Relaxed surfaces of CoCuZnGa (F-43m)

Miller indices refer to the conventional cell with roughly a = 5.8 Å. A slab's termination, or an adsorbate's site, needn't be the most stable one. Unless it was free, the lattice is the bulk crystal's, which may come from another functional.

A (110) slab with H added as an adsorbate (12 Co, 12 Cu, 12 Ga, 1 H and 12 Zn atoms, net moment 0.4 μB), relaxed in r2SCAN with the first 24 atoms held:
49
Lattice="4.148 5.7798 0 -4.148 5.7798 0 0 0 24.51" pbc="T T F"
Ga -2.074 4.367 5.682
Ga 2.074 4.367 5.682
Zn -2.074 7.209 5.701
Zn 2.074 7.209 5.701
Cu 0 2.925 5.877
Co 0 5.75 5.904
Cu 0 8.705 5.877
Co 0 11.53 5.904
Ga 0 1.434 7.88
Co -2.074 2.892 7.857
Co 2.074 2.892 7.857
Zn 0 4.341 7.93
Cu -2.074 5.767 7.905
Cu 2.074 5.767 7.905
Ga 0 7.214 7.88
Zn 0 10.12 7.93
Zn -2.074 7.222 9.938
Zn 2.074 7.222 9.938
Co 0 0 10.013
Cu 0 2.883 9.98
Ga -2.074 4.335 9.953
Ga 2.074 4.335 9.953
Co 0 5.78 10.013
Cu 0 8.663 9.98
Cu -2.066 5.784 12.014
Cu 2.082 5.771 12.035
Co -2.065 8.669 12.015
Co 2.082 8.656 11.986
Ga 0.005 1.443 12.068
Zn 0.003 4.329 12.068
Ga 0.011 7.224 12.071
Zn 0.012 10.108 12.069
Cu 0.008 2.885 14.127
Ga -2.064 4.325 14.075
Ga 2.085 4.334 14.141
Co -4.137 5.772 14.132
Co 0.008 5.769 14.138
Zn -2.066 7.203 14.101
Zn 2.083 7.242 14.102
Cu 0.015 8.665 14.137
Cu 2.103 5.848 16.148
Co -2.049 8.599 16.131
Co -2.067 2.918 16.154
Cu -2.053 5.78 16.155
Ga 0.001 1.471 16.318
Zn 0.084 4.323 16.287
Ga 0.033 7.221 16.322
Zn -0.041 10.11 16.306
H -2.32 4.333 17.062

A (110) slab (12 Co, 12 Cu, 12 Ga and 12 Zn atoms), relaxed in r2SCAN with the first 24 atoms held:
48
Lattice="4.148 5.7798 0 -4.148 5.7798 0 0 0 24.51" pbc="T T F"
Ga -2.074 4.367 5.682
Ga 2.074 4.367 5.682
Zn -2.074 7.209 5.701
Zn 2.074 7.209 5.701
Cu 0 2.925 5.877
Co 0 5.75 5.904
Cu 0 8.705 5.877
Co 0 11.53 5.904
Ga 0 1.434 7.88
Co -2.074 2.892 7.857
Co 2.074 2.892 7.857
Zn 0 4.341 7.93
Cu -2.074 5.767 7.905
Cu 2.074 5.767 7.905
Ga 0 7.214 7.88
Zn 0 10.12 7.93
Zn -2.074 7.222 9.938
Zn 2.074 7.222 9.938
Co 0 0 10.013
Cu 0 2.883 9.98
Ga -2.074 4.335 9.953
Ga 2.074 4.335 9.953
Co 0 5.78 10.013
Cu 0 8.663 9.98
Co -2.07 2.89 11.998
Cu -2.069 5.772 12.035
Cu 2.079 5.772 12.037
Co -2.069 8.669 11.998
Ga 0.005 1.444 12.057
Zn 0.005 4.332 12.071
Ga 0.004 7.224 12.057
Zn 0.004 10.112 12.071
Cu 0.009 2.877 14.108
Ga -2.067 4.322 14.136
Ga 2.081 4.323 14.138
Co -4.142 5.783 14.145
Co 0.008 5.784 14.145
Zn -2.067 7.229 14.085
Zn 2.081 7.233 14.086
Cu 0.006 8.657 14.107
Cu -2.066 5.812 16.135
Cu 2.082 5.822 16.133
Co -2.066 8.636 16.111
Co 2.081 8.645 16.114
Ga 0.006 1.478 16.326
Zn 0.013 4.318 16.306
Ga 0.009 7.258 16.326
Zn 0.003 10.099 16.307

A (110) slab with CH3 added as an adsorbate (1 C, 12 Co, 12 Cu, 12 Ga, 3 H and 12 Zn atoms, net moment 0.3 μB), relaxed in r2SCAN with the first 24 atoms held:
52
Lattice="4.148 5.7798 0 -4.148 5.7798 0 0 0 24.51" pbc="T T F"
Ga -2.074 4.367 5.682
Ga 2.074 4.367 5.682
Zn -2.074 7.209 5.701
Zn 2.074 7.209 5.701
Cu 0 2.925 5.877
Co 0 5.75 5.904
Cu 0 8.705 5.877
Co 0 11.53 5.904
Ga 0 1.434 7.88
Co -2.074 2.892 7.857
Co 2.074 2.892 7.857
Zn 0 4.341 7.93
Cu -2.074 5.767 7.905
Cu 2.074 5.767 7.905
Ga 0 7.214 7.88
Zn 0 10.12 7.93
Zn -2.074 7.222 9.938
Zn 2.074 7.222 9.938
Co 0 0 10.013
Cu 0 2.883 9.98
Ga -2.074 4.335 9.953
Ga 2.074 4.335 9.953
Co 0 5.78 10.013
Cu 0 8.663 9.98
Co 2.061 2.904 11.996
Cu -2.087 5.764 12.019
Cu 2.071 5.783 12.047
Co 2.06 8.655 12.009
Zn -0.004 10.098 12.049
Ga -0.008 1.457 12.064
Zn -0.012 4.332 12.079
Ga -0.011 7.206 12.063
Zn -2.065 7.228 14.044
Ga -2.065 4.31 14.118
Ga 2.086 4.338 14.133
Zn 2.087 7.248 14.142
Cu 0.009 8.647 14.101
Co 0.014 11.538 14.091
Cu 0.014 2.886 14.153
Co -0.001 5.764 14.174
Cu -2.071 5.837 16.079
Co -2.032 8.603 16.104
Co -2.031 2.961 16.211
Cu 2.063 5.804 16.158
Zn -0.049 10.107 16.237
Ga -0.008 1.398 16.251
Zn 0.043 4.319 16.342
Ga 0.045 7.258 16.297
C -1.361 3.952 18.025
H -1.852 4.873 18.345
H -1.955 3.108 18.399
H -0.409 3.886 18.565

A (110) slab with CH3 added as an adsorbate (1 C, 12 Co, 12 Cu, 12 Ga, 3 H and 12 Zn atoms, net moment 0.3 μB), relaxed in r2SCAN with the first 24 atoms held:
52
Lattice="4.148 5.7798 0 -4.148 5.7798 0 0 0 24.51" pbc="T T F"
Ga -2.074 4.367 5.682
Ga 2.074 4.367 5.682
Zn -2.074 7.209 5.701
Zn 2.074 7.209 5.701
Cu 0 2.925 5.877
Co 0 5.75 5.904
Cu 0 8.705 5.877
Co 0 11.53 5.904
Ga 0 1.434 7.88
Co -2.074 2.892 7.857
Co 2.074 2.892 7.857
Zn 0 4.341 7.93
Cu -2.074 5.767 7.905
Cu 2.074 5.767 7.905
Ga 0 7.214 7.88
Zn 0 10.12 7.93
Zn -2.074 7.222 9.938
Zn 2.074 7.222 9.938
Co 0 0 10.013
Cu 0 2.883 9.98
Ga -2.074 4.335 9.953
Ga 2.074 4.335 9.953
Co 0 5.78 10.013
Cu 0 8.663 9.98
Cu -2.074 5.777 12.02
Cu 2.074 5.785 12.044
Co -2.074 8.659 12.018
Co 2.074 8.668 12.01
Ga -0.003 1.441 12.057
Zn 0.001 4.331 12.062
Ga 0.003 7.22 12.057
Zn -0.001 10.11 12.062
Cu 0.013 2.876 14.109
Ga -2.074 4.34 14.118
Ga 2.074 4.339 14.129
Co 0.014 5.779 14.118
Co 4.134 5.779 14.118
Zn -2.074 7.154 14.132
Zn 2.074 7.274 14.132
Cu -0.013 8.656 14.109
Co -2.074 8.577 16.097
Zn 0.133 4.334 16.219
Cu 2.074 5.883 16.15
Zn -0.133 10.113 16.219
Ga -0.004 1.462 16.291
Co -2.074 2.978 16.259
Cu -2.074 5.683 16.26
Ga 0.004 7.242 16.291
C -2.074 4.344 17.943
H -2.074 3.238 18.134
H -2.956 4.709 18.473
H -1.192 4.709 18.473
